Relaxed structures from a DFT study of interstitial H in amorphous Ga-Zn oxide (Ga:Zn = 1:1)

They can include metastable forms and reference structures, such as a clean host or a free molecule. Learned potentials proposed many of the starting structures, and made any amorphous part.

A periodic cell (Ga36HO90Zn36, charge -1), relaxed in HSE06:
163
Lattice="12.6926 0 0 0 12.6926 0 0 0 12.6926" pbc="T T T"
O 10.975 7.851 0.138
O 4.278 9.446 0.129
Zn 10.658 2.635 0.173
O 5.581 3.009 0.234
O 7.367 0.067 0.282
O 1.894 3.414 0.436
Ga 7.361 6.691 0.351
O 4.231 12.59 0.442
O 11.604 4.734 0.455
O 8.667 2.907 0.689
O 9.232 10.529 0.68
Ga 2.512 9.247 0.815
Zn 7.279 10.826 0.758
Ga 1.109 1.813 0.866
O 8.883 5.828 0.892
Ga 8.146 1.259 1.391
O 11.909 11.699 1.445
O 12.089 2.196 1.479
O 4.035 5.408 1.511
O 6.124 7.267 1.571
Ga 5.162 8.812 1.578
O 2.187 10.945 1.585
O 0.618 8.881 1.682
Zn 2.78 4.133 2.039
Ga 3.305 12.387 1.982
O 9.617 0.49 2.078
Ga 5.765 3.017 2.107
Ga 10.109 11.392 2.121
O 2.117 1.093 2.248
O 3.445 8.317 2.22
Zn 12.084 4.119 2.33
Zn 8.697 4.432 2.335
O 6.178 10.173 2.266
Ga 0.491 10.677 2.251
O 6.665 4.575 2.368
O 6.771 1.592 2.58
Ga 5.389 5.906 2.62
Ga 12.488 7.834 2.93
Zn 10.873 1.593 3.101
O 4.269 3.069 3.212
O 10.351 3.495 3.166
O 1.289 3.971 3.227
O 12.307 5.969 3.2
O 10.834 8.228 3.498
O 4.178 12.183 3.632
Zn 9.641 9.674 3.772
Zn 5.978 0.374 3.874
Zn 1.885 2.201 3.854
Ga 2.799 7.935 3.878
O 8.788 5.528 4.005
O 0.348 10.883 4.037
Zn 10.413 6.505 4.068
Ga 6.778 10.183 4.056
O 7.529 11.894 4.146
H 0.334 0.46 4.207
O 5.555 6.774 4.186
O 7.954 8.831 4.175
Ga 1.143 5.532 4.322
O 2.918 6.157 4.332
O 0.977 7.851 4.344
O 0.149 1.399 4.355
Zn 7.474 6.946 4.494
O 10.443 0.462 4.707
O 2.984 9.425 4.898
Zn 11.45 11.453 4.899
Ga 4.485 2.87 5.045
Zn 9.985 4.089 4.981
Ga 3.839 11.023 5.082
Ga 8.925 12.297 5.24
O 5.811 1.654 5.366
Zn 1.083 9.629 5.364
O 5.575 10.49 5.441
O 2.828 2.214 5.589
Zn 4.42 6.275 5.659
O 9.761 10.62 5.738
O 0.751 4.751 5.892
O 10.575 5.833 5.96
Ga 12.04 1.482 6.099
O 4.672 4.374 6.088
O 10.822 2.839 6.177
O 7.641 6.787 6.41
O 12.351 12.382 6.424
O 2.776 11.631 6.472
O 8.399 0.549 6.735
Zn 1.859 3.557 6.829
Zn 2.249 0.777 6.925
O 12.676 9.551 6.937
Ga 6.679 1.575 6.981
Ga 9.289 6.526 7.045
Zn 12.084 5.391 7.058
O 4.642 7.381 7.231
O 7.856 3.01 7.343
Zn 6.029 10.764 7.326
O 0.698 2.023 7.357
Zn 9.568 2.076 7.399
Ga 9.51 9.819 7.427
Zn 6.463 7.181 7.791
Ga 12.341 11.217 7.784
Ga 4.654 4.111 7.901
O 9.848 8.073 7.898
O 6.133 0.021 7.958
O 7.837 10.354 7.996
O 0.523 6.609 8.113
O 5.375 2.447 8.188
Ga 0.563 8.38 8.248
O 2.925 4.006 8.408
O 4.562 10.197 8.423
Ga 2.882 11.097 8.39
Zn 8.152 12.201 8.406
O 8.933 5.44 8.521
Ga 3.95 8.441 8.545
O 10.647 10.917 8.457
O 2.247 9.125 8.554
O 3.176 0.307 8.653
O 10.827 1.425 8.738
Ga 7.509 4.224 8.655
O 11.479 4.492 8.749
O 5.934 5.172 8.7
Zn 12.335 2.7 8.976
O 1.008 11.416 8.982
Ga 4.848 0.916 9.081
O 7.137 7.647 9.567
Zn 0.21 5.528 9.667
Zn 9.169 7.421 9.725
Ga 9.969 4.472 9.931
O 12.602 8.856 9.922
O 8.502 0.345 10.078
O 4.18 7.568 10.134
Ga 2.683 3.607 10.239
Zn 11.044 10.121 10.169
O 0.846 3.642 10.305
O 8.164 3.662 10.261
Zn 5.701 6.407 10.321
Ga 10.079 1.307 10.396
Zn 7.292 9.249 10.594
Ga 1.244 10.192 10.574
Zn 2.268 0.373 10.667
O 5.593 0.597 10.704
O 3.385 1.993 10.707
O 9.444 9.219 10.65
O 2.862 11.182 10.665
O 10.605 3.033 10.941
O 10.108 6.074 10.853
O 3.511 5.035 11.046
Zn 2.652 6.885 11.025
Ga 7.159 12.526 11.199
O 0.822 6.275 11.354
O 6.545 10.772 11.444
O 12.355 10.84 11.428
Zn 12.643 7.99 11.822
Zn 4.486 11.075 11.803
O 6.449 5.533 11.917
O 1.761 8.792 11.873
O 10.645 0.628 11.98
O 0.953 0.649 12.133
Zn 7.439 3.722 12.056
Zn 4.628 1.507 12.175
Zn 0.598 4.476 12.174
O 7.802 8.325 12.426
Ga 12.1 12.346 12.393
Zn 4.66 4.744 12.515
Ga 9.533 8.976 12.494
Ga 10.451 6.055 12.662

A periodic cell (Ga36O90Zn36), relaxed in r2SCAN:
162
Lattice="12.6926 0 0 0 12.6926 0 0 0 12.6926" pbc="T T T"
Ga 10.454 6.077 0.025
O 11.022 7.85 0.146
O 4.299 9.469 0.139
O 5.563 3.058 0.235
O 7.787 12.638 0.275
Zn 10.584 2.871 0.378
O 1.984 3.44 0.422
Ga 7.38 6.796 0.407
O 4.272 12.601 0.437
O 11.6 4.736 0.482
O 8.551 3.072 0.717
Zn 7.333 10.551 0.699
Ga 1.148 1.861 0.831
Ga 2.522 9.238 0.776
Ga 10.105 12.092 0.823
O 9.346 10.454 0.888
O 8.897 5.937 0.989
O 11.97 11.791 1.257
Ga 8.062 1.394 1.383
O 12.136 2.24 1.427
O 4.002 5.436 1.547
O 2.136 10.966 1.469
O 6.097 7.276 1.614
Ga 5.139 8.823 1.612
O 0.591 8.851 1.571
O 9.759 0.883 1.776
Ga 3.292 12.377 1.957
Ga 5.712 3.046 2.113
Zn 2.782 4.123 2.099
Ga 0.426 10.654 2.114
O 2.095 1.08 2.22
O 3.416 8.348 2.24
O 6.175 10.187 2.258
Zn 12.111 4.12 2.374
Zn 8.643 4.487 2.367
O 6.663 1.543 2.52
O 6.626 4.58 2.464
Ga 5.354 5.925 2.665
Ga 12.468 7.857 2.875
Zn 10.969 1.65 3.167
O 4.226 3.062 3.205
O 10.339 3.539 3.161
O 1.258 3.985 3.234
O 12.239 5.994 3.181
O 10.775 8.261 3.394
O 4.162 12.138 3.607
Zn 5.973 0.311 3.877
Zn 1.698 2.119 3.863
Ga 2.805 7.916 3.901
O 0.219 10.671 3.902
Zn 10.414 6.469 4.007
Ga 6.779 10.177 4.039
O 8.76 5.537 4.053
O 7.898 8.773 4.139
O 7.555 11.863 4.111
O 5.495 6.827 4.222
O 10.335 0.16 4.314
Ga 1.089 5.547 4.34
O 0.951 7.809 4.301
O 12.661 1.472 4.387
O 2.887 6.134 4.376
Zn 9.69 9.329 4.408
Zn 7.414 6.908 4.533
Zn 12.088 12.181 4.59
O 2.934 9.41 4.942
Ga 4.452 2.849 5.03
Zn 9.961 4.095 5.001
Ga 3.828 11.002 5.078
Ga 8.974 12.189 5.24
Zn 0.996 9.571 5.316
O 5.79 1.621 5.352
O 5.585 10.502 5.455
O 2.772 2.247 5.559
Zn 4.383 6.265 5.691
O 0.661 4.677 5.868
O 9.561 10.496 5.886
O 10.582 5.863 5.958
O 4.682 4.361 6.076
Ga 12.216 1.722 6.173
O 10.771 2.838 6.214
O 7.657 6.857 6.443
O 2.762 11.685 6.434
O 12.292 12.552 6.494
O 8.453 0.495 6.718
Zn 1.927 3.674 6.839
Zn 2.316 0.851 6.907
O 12.675 9.539 6.928
Ga 6.698 1.576 6.955
Zn 12.011 5.265 7.101
Ga 9.301 6.529 7.079
O 7.917 2.968 7.338
O 4.622 7.341 7.266
Zn 6.031 10.798 7.338
Zn 9.619 1.995 7.478
O 0.806 2.133 7.47
Ga 9.477 9.809 7.617
Ga 12.339 11.242 7.723
Zn 6.455 7.159 7.832
Ga 4.703 4.16 7.903
O 6.154 0.042 7.986
O 9.869 8.057 7.987
O 0.496 6.521 8.067
O 5.43 2.489 8.179
Ga 0.499 8.3 8.215
O 4.511 10.18 8.329
O 7.788 10.334 8.291
Ga 2.91 11.172 8.324
O 2.969 4.092 8.416
Zn 8.133 12.252 8.419
O 8.975 5.418 8.54
O 10.684 10.927 8.517
O 3.242 0.355 8.624
Ga 7.553 4.205 8.638
Ga 3.931 8.423 8.566
O 5.996 5.199 8.714
O 2.187 9.035 8.717
O 10.892 1.411 8.835
O 11.476 4.411 8.855
O 1.058 11.398 8.905
Zn 12.41 2.652 9.098
Ga 4.89 1.019 9.151
O 7.195 7.674 9.587
Zn 0.218 5.526 9.69
Zn 9.185 7.351 9.79
O 12.558 8.719 9.898
Ga 9.974 4.366 10.019
O 8.51 0.36 10.096
Ga 2.729 3.649 10.24
O 4.236 7.602 10.164
Zn 11.155 10.08 10.199
O 8.178 3.626 10.266
Zn 7.419 9.47 10.257
O 0.894 3.633 10.356
Zn 5.758 6.475 10.362
Ga 1.437 10.003 10.404
Zn 2.379 0.377 10.546
Ga 10.116 1.196 10.475
O 3.508 2.031 10.616
O 2.952 11.176 10.6
O 9.495 9.239 10.685
O 5.659 0.651 10.772
O 10.065 5.993 10.921
O 3.557 5.074 11.047
Zn 2.69 6.892 11.049
O 10.571 2.874 11.127
Ga 7.192 12.526 11.248
O 0.829 6.247 11.37
O 12.631 10.661 11.397
O 6.593 10.769 11.428
O 10.729 0.041 11.813
Zn 12.689 7.987 11.831
O 1.87 8.683 11.816
Zn 4.526 11.073 11.791
O 1.084 0.786 11.98
Zn 7.388 3.814 12.025
O 6.479 5.614 11.963
Zn 4.6 1.55 12.204
Zn 0.635 4.49 12.222
Ga 12.492 12.243 12.197
Ga 9.584 8.97 12.524
Zn 4.652 4.814 12.553
O 7.809 8.484 12.591
